Relaxed structures from a DFT study of these cases:
- interstitial C in CoAl (Pm-3m)
- a neutral Al vacancy in CoAl (Pm-3m)
- C trapped at a vacancy of Al in CoAl (Pm-3m)
- a neutral Co vacancy in CoAl (Pm-3m)
- C trapped at a vacancy of Co in CoAl (Pm-3m)
- C migration by the interstitial mechanism in CoAl (Pm-3m)

They can include metastable forms, forms that only their symmetry keeps from distorting, and reference structures, such as a clean host or a free molecule. Many lattices were held, and may come from another functional. Learned potentials proposed many of the starting structures, and made any amorphous part.

A supercell (54 Al, 1 C and 54 Co atoms), relaxed in r2SCAN:
109
Lattice="8.4637 0 8.4637 0 8.4637 8.4637 0 -8.4637 8.4637" pbc="T T T"
Co 0.012 0 2.853
Co 2.82 0.001 3.106
Al 1.381 -1.439 4.3
Al 1.381 1.44 4.301
Co 2.821 -2.831 5.666
Co 2.821 0 5.704
Co 5.653 0 5.666
Co 2.821 2.832 5.666
Al 1.409 -4.232 7.054
Al 1.409 -1.412 7.076
Al 4.234 -1.412 7.076
Al 1.409 1.413 7.076
Al 4.234 1.413 7.076
Al 1.409 4.232 7.054
Co 2.821 -2.826 8.47
Co 5.646 -2.824 8.47
Co 2.821 0 8.478
Co 5.647 0 8.47
Co 2.821 2.827 8.47
Co 5.646 2.825 8.47
Al 1.359 -7.002 9.874
Al 1.418 -4.238 9.875
Al 4.223 -4.238 9.874
Al 1.409 -1.411 9.875
Al 4.232 -1.411 9.875
Al 7.059 -1.402 9.874
Al 1.409 1.412 9.875
Al 4.232 1.412 9.875
Al 7.059 1.403 9.874
Al 1.418 4.238 9.875
Al 4.223 4.238 9.874
Al 1.359 7.003 9.874
Co 2.821 -5.654 11.317
Co 5.644 -5.64 11.294
Co 2.821 -2.826 11.279
Co 5.646 -2.824 11.28
Co 8.462 -2.822 11.294
Co 2.821 0 11.271
Co 5.648 0 11.279
Co 2.821 2.827 11.279
Co 5.646 2.825 11.28
Co 8.462 2.823 11.294
Co 5.644 5.641 11.294
Co 2.821 5.655 11.317
Al 1.408 -4.232 12.695
Al 4.233 -4.232 12.695
Al 7.053 -4.231 12.691
Al 1.408 -1.412 12.674
Al 4.234 -1.412 12.673
Al 7.053 -1.412 12.695
Al 1.408 1.413 12.674
Al 4.234 1.413 12.673
Al 7.053 1.413 12.695
Al 1.408 4.232 12.695
Al 4.233 4.232 12.695
Al 7.053 4.232 12.691
Al 4.26 -7.024 12.764
Al 4.26 7.024 12.764
Co 2.821 0 14.045
Co 5.652 -5.633 14.121
Co 8.454 -5.633 14.092
Co 2.821 -2.831 14.083
Co 5.652 -2.83 14.092
Co 8.454 -2.83 14.121
Co 5.653 0 14.083
Co 8.453 0 14.13
Co 2.821 2.832 14.083
Co 5.652 2.831 14.092
Co 8.454 2.831 14.121
Co 5.652 5.633 14.121
Co 8.454 5.634 14.093
Al 1.382 -1.439 15.449
Al 4.261 -1.439 15.449
Al 1.382 1.44 15.449
Al 4.261 1.44 15.449
Al 7.053 -7.051 15.518
Al 4.233 -4.232 15.518
Al 7.053 -4.232 15.522
Al 7.053 -1.412 15.518
Al 7.053 1.412 15.518
Al 4.233 4.232 15.518
Al 7.053 4.232 15.522
Al 7.053 7.052 15.518
Co 2.82 0.001 16.644
Co 8.462 -5.64 16.919
Co 2.821 -2.809 16.896
Co 5.644 -2.823 16.919
Co 8.46 -2.824 16.933
Co 0.012 0 16.896
Co 5.63 0 16.896
Co 8.458 0 16.934
Co 2.821 2.809 16.896
Co 5.644 2.823 16.919
Co 8.46 2.825 16.933
Co 8.462 5.641 16.919
Al 7.053 -4.232 18.338
Al 4.283 -1.462 18.338
Al 7.047 -1.402 18.338
C 2.822 0 18.338
Al 7.047 1.403 18.338
Al 4.283 1.463 18.338
Al 7.053 4.232 18.338
Co 8.46 -2.824 19.743
Co 8.458 0 19.743
Co 8.46 2.825 19.743
Co 5.63 0 19.781
Al 7.053 -1.412 21.159
Al 7.052 1.412 21.159
Co 8.453 0 22.547

A supercell (53 Al, 1 C and 54 Co atoms), relaxed in r2SCAN:
108
Lattice="8.4637 0 8.4637 0 8.4637 8.4637 0 -8.4637 8.4637" pbc="T T T"
Co 0.003 -2.805 2.824
Co 0.104 0.102 2.89
Co 2.719 0.103 2.891
Co 0.103 2.717 2.891
C 1.411 1.41 3.263
Al 1.411 -1.42 4.27
Co 0.008 0.006 5.653
Co 2.815 0.007 5.654
Co 0.008 2.814 5.654
Co 2.815 2.814 5.654
Al 1.412 -4.228 7.043
Al 4.224 -1.403 7.049
Al 1.411 1.41 7.033
Al 1.411 -1.405 7.055
Al 4.227 1.41 7.055
Al 1.412 4.226 7.055
Co -0.001 -2.827 8.465
Co 2.823 -2.826 8.465
Co 5.644 -2.821 8.466
Co 0 -0.001 8.473
Co 2.823 -0.001 8.473
Co 5.648 -0.002 8.465
Co 0.001 2.822 8.473
Co 2.822 2.821 8.473
Co -0.001 5.646 8.465
Al 1.411 -7.054 9.664
Al 1.411 -4.236 9.87
Al 4.222 -4.243 9.882
Al 1.411 -1.415 9.876
Al 4.235 -1.413 9.876
Al 7.064 -1.401 9.882
Al 1.411 1.41 9.873
Al 4.237 1.41 9.876
Al 7.058 1.41 9.87
Al 1.412 4.236 9.876
Al 4.235 4.234 9.875
Al 1.412 7.057 9.87
Co 5.627 -5.644 11.288
Co 0.003 -2.838 11.287
Co 2.82 -2.838 11.288
Co 5.644 -2.821 11.287
Co 2.825 -0.003 11.282
Co 5.66 0.002 11.288
Co 2.825 2.823 11.283
Co 5.66 2.819 11.288
Co 5.643 5.642 11.287
Co 2.82 5.659 11.288
Co 2.719 -5.746 11.354
Al 4.242 -7.053 12.734
Al 1.412 -4.223 12.734
Al 4.22 -4.245 12.704
Al 7.052 -4.229 12.691
Al 1.412 -1.413 12.69
Al 4.236 -1.413 12.691
Al 7.067 -1.398 12.704
Al 1.412 1.41 12.683
Al 4.235 1.41 12.69
Al 7.045 1.41 12.734
Al 1.411 4.233 12.69
Al 4.236 4.234 12.691
Al 7.067 4.219 12.704
Al 4.22 7.066 12.704
Co 5.649 -5.64 14.107
Co 2.825 -2.816 14.107
Co 5.644 -2.821 14.104
Co 8.462 -2.827 14.107
Co 2.825 -0.004 14.094
Co 5.638 -0.003 14.107
Co 2.826 2.825 14.094
Co 5.638 2.824 14.107
Co 2.825 5.637 14.107
Co 5.644 5.642 14.104
Al 7.05 -7.054 15.507
Al 4.224 -4.241 15.512
Al 7.047 -4.225 15.512
Al 1.411 -1.415 15.507
Al 4.24 -1.418 15.512
Al 7.062 -1.402 15.512
Al 1.411 1.41 15.467
Al 4.237 1.411 15.507
Al 7.06 1.41 15.519
Al 4.24 4.238 15.512
Al 7.062 4.223 15.512
Al 7.047 7.046 15.512
Co 5.649 -5.641 16.929
Co 8.455 -5.633 16.903
Co 2.824 -2.817 16.929
Co 5.644 -2.821 16.929
Co 2.832 -0.009 16.903
Co 5.638 -0.002 16.929
Co 2.831 2.83 16.903
Co 5.639 2.822 16.929
Al 7.064 -4.243 18.346
Al 4.222 -1.401 18.346
Al 7.052 -1.413 18.339
Al 4.229 1.41 18.334
Al 7.05 1.41 18.34
Al 7.052 4.234 18.34
Co 8.462 -0.003 19.747
Co 8.462 2.823 19.746
Co 5.627 0.002 19.751
Al 7.051 -1.414 21.154
Al 7.052 1.411 21.154
Co 8.462 -2.816 22.571
Co 5.649 -0.003 22.571
Co 8.461 -0.004 22.558
Co 8.461 2.824 22.558
Co 8.455 -0.01 25.366

A supercell (53 Al, 1 C and 54 Co atoms), relaxed in r2SCAN:
108
Lattice="8.4637 0 8.4637 0 8.4637 8.4637 0 -8.4637 8.4637" pbc="T T T"
Co 2.791 0.079 2.895
Co 0.88 1.851 3.789
Al 1.382 -1.409 4.232
C 2.456 1.366 4.28
Co 0.001 -2.819 5.645
Co 2.821 -2.806 5.64
Co 2.821 0.047 5.596
Co 2.791 2.748 5.566
Al 1.402 -1.396 7.04
Al 1.404 4.222 7.044
Al 1.414 -4.228 7.054
Al 4.24 -1.41 7.053
Al 1.382 1.411 7.053
Al 4.258 1.415 7.063
Co 0.002 -5.634 8.412
Co 2.822 0.003 8.449
Co 2.819 2.819 8.449
Co 2.812 -5.639 8.482
Co 0.006 -2.829 8.473
Co 2.814 -2.824 8.468
Co 5.64 -2.823 8.466
Co 0.002 -0.001 8.463
Co 5.651 0.004 8.47
Co 8.458 0.006 8.475
Co 0.002 5.643 8.464
Co 2.819 5.642 8.466
Al 1.353 -7.014 9.88
Al 1.365 -4.291 9.934
Al 4.228 -4.238 9.881
Al 1.414 -1.411 9.871
Al 4.225 -1.412 9.872
Al 7.046 -1.414 9.871
Al 1.411 1.415 9.87
Al 4.227 1.413 9.872
Al 7.093 1.464 9.929
Al 1.411 4.235 9.873
Al 4.228 4.234 9.872
Al 1.403 7.063 9.886
Co 2.919 -5.703 11.347
Co 0.002 -2.77 11.278
Co 2.812 -2.839 11.282
Co 5.639 -2.822 11.282
Co 8.417 -0.061 11.284
Co 0.014 0.016 11.279
Co 2.82 -0.001 11.281
Co 5.63 -0.001 11.276
Co 0.007 2.83 11.277
Co 2.8 2.825 11.282
Co 5.582 2.825 11.282
Co 2.82 5.658 11.288
Al 7.093 4.178 12.644
Al 4.458 -7.056 12.699
Al 1.354 -4.237 12.658
Al 4.254 -4.222 12.7
Al 7.067 -4.227 12.694
Al 1.412 -1.412 12.694
Al 4.224 -1.415 12.693
Al 7.039 -1.416 12.701
Al 1.416 1.415 12.693
Al 4.217 1.413 12.695
Al 6.995 1.414 12.693
Al 1.411 4.237 12.692
Al 4.227 4.234 12.694
Al 4.257 7.044 12.693
Co 5.676 -5.631 14.121
Co 2.814 -2.842 14.102
Co 5.642 -2.823 14.113
Co 0.013 -0.004 14.112
Co 2.818 -0.003 14.11
Co 5.622 -0.005 14.112
Co 8.459 0.031 14.076
Co 0.014 2.828 14.092
Co 2.82 2.826 14.108
Co 5.63 2.831 14.108
Co 5.651 5.638 14.103
Co 8.458 5.632 14.102
Co 8.419 2.823 14.169
Al 7.07 -7.051 15.524
Al 4.23 -4.244 15.512
Al 7.063 -4.223 15.523
Al 1.41 -1.414 15.522
Al 4.225 -1.416 15.523
Al 7.063 -1.402 15.509
Al 1.412 1.413 15.519
Al 4.224 1.414 15.522
Al 7.039 1.406 15.522
Al 4.225 4.235 15.52
Al 7.046 4.236 15.521
Al 7.063 7.047 15.524
Co 5.657 -5.638 16.939
Co 5.647 -2.824 16.932
Co 2.814 0.006 16.95
Co 5.642 -0.006 16.931
Co 5.641 2.825 16.93
Co 8.46 2.826 16.939
Al 7.064 -1.416 18.331
Al 4.255 1.408 18.33
Al 7.067 1.413 18.334
Al 7.06 4.237 18.334
Al 7.098 -4.272 18.379
Al 4.23 -1.405 18.351
Co 5.657 -2.832 19.745
Co 5.676 -0.015 19.738
Co 5.683 2.832 19.739
Co 8.46 5.632 19.744
Al 7.071 -1.417 21.158
Al 7.109 1.413 21.157
Co 5.679 -0.011 22.582

A supercell (54 Al, 1 C and 53 Co atoms), relaxed in r2SCAN:
108
Lattice="8.4637 0 8.4637 0 8.4637 8.4637 0 -8.4637 8.4637" pbc="T T T"
Co 2.803 0.001 2.803
Co 0.001 2.803 2.803
Al 1.412 -1.408 4.234
Al 1.411 1.411 4.237
Co 0 -2.819 5.641
Co 2.822 0 5.641
Co 0 2.822 5.641
Co 2.821 2.82 5.644
Co 5.661 0.001 5.66
Co 0.001 5.66 5.66
Al 1.424 -4.215 7.04
Al 1.409 -1.409 7.056
Al 4.231 -1.407 7.054
Al 1.407 1.407 7.057
Al 4.226 1.411 7.054
Al 1.411 4.226 7.053
Co 0.035 -5.638 8.427
Co 2.834 -5.63 8.462
Co 0.001 -2.822 8.463
Co 2.823 -2.82 8.464
Co 5.658 -2.806 8.467
Co 2.793 -0.001 8.465
Co 5.56 0 8.466
Co -0.001 2.793 8.465
Co 2.823 2.823 8.464
Co 5.661 2.804 8.464
Co 0 5.559 8.466
Co 2.804 5.66 8.464
Al 1.371 -7.092 9.845
Al 7.091 -1.372 9.838
Al 7.101 1.337 9.826
Al 1.336 7.102 9.824
Al 1.413 -4.238 9.872
Al 4.238 -4.226 9.875
Al 1.407 -1.411 9.875
Al 4.228 -1.41 9.874
Al 1.408 1.408 9.873
Al 4.23 1.411 9.872
Al 1.412 4.23 9.872
Al 4.237 4.237 9.867
Co 2.818 -5.646 11.282
Co 0.001 -2.82 11.285
Co 2.819 -2.821 11.285
Co 5.646 -2.818 11.282
Co 8.461 -2.808 11.272
Co 0 0 11.288
Co 2.823 0 11.283
Co 5.656 -0.002 11.273
Co 0 2.823 11.283
Co 2.829 2.829 11.276
Co 5.656 2.818 11.273
Co 2.817 5.657 11.272
Co 8.463 -0.001 11.369
Al 4.232 -7.058 12.695
Al 1.406 -4.232 12.695
Al 4.231 -4.233 12.695
Al 7.053 -4.226 12.689
Al 1.413 -1.409 12.702
Al 4.239 -1.411 12.689
Al 7.053 -1.411 12.7
Al 1.425 1.425 12.68
Al 4.247 1.413 12.681
Al 7.056 1.412 12.697
Al 1.413 4.247 12.681
Al 7.061 4.237 12.691
Al 4.25 4.251 12.678
Al 4.237 7.061 12.691
Co 5.646 -5.645 14.108
Co 2.82 -2.819 14.107
Co 5.643 -2.821 14.108
Co 0.039 0.038 14.107
Co 2.837 0.002 14.09
Co 5.644 0 14.105
Co 8.462 -0.001 14.134
Co 0.002 2.836 14.091
Co 5.651 2.829 14.1
Co 2.855 2.855 14.072
Co 2.829 5.652 14.1
Co 5.657 5.658 14.111
Al 1.495 1.496 15.435
Al 4.232 -4.232 15.521
Al 7.054 -4.237 15.514
Al 1.381 -1.392 15.549
Al 4.226 -1.41 15.514
Al 7.052 -1.411 15.521
Al 4.248 1.424 15.504
Al 7.055 1.408 15.52
Al 4.247 4.247 15.516
Al 7.056 4.231 15.517
Al 7.076 -7.085 15.552
Al 7.108 7.107 15.596
C 0.311 0.295 16.581
Co 5.643 -2.821 16.927
Co 2.822 0.035 16.889
Co 5.64 0.001 16.927
Co 8.456 -0.007 16.935
Co 5.644 2.823 16.928
Al 7.063 -4.247 18.328
Al 4.216 -1.4 18.328
Al 7.053 -1.411 18.338
Al 4.224 1.413 18.336
Al 7.053 1.407 18.339
Al 7.054 4.228 18.338
Co 5.651 -2.812 19.741
Co 5.643 0.001 19.748
Co 5.643 2.819 19.748
Al 7.064 -1.4 21.177
Al 7.055 1.413 21.166

A supercell (54 Al, 1 C and 53 Co atoms), relaxed in r2SCAN:
108
Lattice="8.4637 0 8.4637 0 8.4637 8.4637 0 -8.4637 8.4637" pbc="T T T"
Co 0.004 0 2.873
Al 1.413 -1.409 4.236
Al 1.413 1.408 4.236
Co 0.004 -5.637 5.641
Co 0.004 -2.816 5.644
Co 2.825 -2.82 5.648
Co 2.82 0 5.645
Co 5.641 0 5.642
Co 0.004 2.816 5.644
Co 2.825 2.82 5.648
Co 0.004 5.636 5.642
Co 0.004 0 5.662
Al 1.413 -4.227 7.057
Al 1.411 -1.407 7.06
Al 4.231 -1.409 7.057
Al 1.411 1.407 7.06
Al 4.231 1.408 7.057
Al 1.413 4.226 7.057
Co 2.815 -5.653 8.475
Co 0.004 -5.569 8.479
Co 0.004 -2.798 8.469
Co 2.826 -2.822 8.468
Co 5.657 -2.811 8.475
Co 0.004 0 8.47
Co 2.802 0 8.469
Co 5.573 0 8.48
Co 0.004 2.798 8.469
Co 2.826 2.822 8.468
Co 5.657 2.811 8.475
Co 0.004 5.569 8.479
Co 2.816 5.652 8.475
Al 1.379 7.089 9.85
Al 1.379 -7.089 9.851
Al 1.416 -4.228 9.88
Al 4.236 -4.232 9.878
Al 1.412 -1.408 9.877
Al 4.231 -1.412 9.88
Al 7.092 -1.376 9.851
Al 1.412 1.408 9.877
Al 4.231 1.411 9.88
Al 7.092 1.375 9.852
Al 1.416 4.227 9.88
Al 4.236 4.232 9.878
Co 0.004 -5.651 11.278
Co 2.823 -5.646 11.288
Co 5.647 -5.643 11.289
Co 0.004 -2.823 11.289
Co 2.826 -2.822 11.289
Co 5.649 -2.819 11.288
Co 0.004 0 11.281
Co 2.827 0 11.289
Co 5.655 0 11.279
Co 0.004 2.822 11.289
Co 2.826 2.821 11.288
Co 5.649 2.819 11.288
Co 2.823 5.645 11.287
Co 5.647 5.643 11.289
Co 0.004 5.651 11.278
Al 4.231 -7.055 12.697
Al 1.413 -4.237 12.697
Al 4.237 -4.233 12.7
Al 7.059 -4.227 12.697
Al 1.419 -1.415 12.694
Al 4.241 -1.409 12.697
Al 7.059 -1.409 12.7
Al 1.419 1.414 12.694
Al 4.241 1.409 12.697
Al 7.059 1.408 12.7
Al 1.413 4.237 12.697
Al 4.236 4.232 12.699
Al 7.059 4.227 12.697
Al 4.231 7.055 12.697
Co 5.649 -5.645 14.112
Co 2.825 -2.821 14.111
Co 5.648 -2.821 14.112
Co 0.006 -0.001 14.053
Co 2.832 0 14.105
Co 5.652 0 14.108
Co 2.824 2.82 14.111
Co 5.648 2.82 14.112
Co 5.648 5.644 14.111
Al 4.237 -4.232 15.525
Al 7.06 -4.227 15.521
Al 4.242 -1.409 15.521
Al 7.061 -1.407 15.523
Al 4.242 1.408 15.521
Al 7.061 1.407 15.523
Al 4.236 4.232 15.525
Al 7.059 4.226 15.521
Al 7.054 -7.05 15.557
Al 1.421 -1.417 15.556
Al 1.419 1.415 15.556
Al 7.053 7.049 15.557
C 0.008 0 15.981
Co 5.646 -2.822 16.932
Co 2.899 0 16.942
Co 5.67 0 16.932
Co 5.646 2.821 16.932
Al 7.057 -4.227 18.344
Al 4.241 -1.411 18.344
Al 7.06 -1.408 18.341
Al 4.241 1.411 18.344
Al 7.06 1.408 18.341
Al 7.057 4.227 18.344
Co 2.817 0 19.742
Co 5.646 0 19.752
Al 7.054 -1.415 21.159
Al 7.054 1.414 21.159
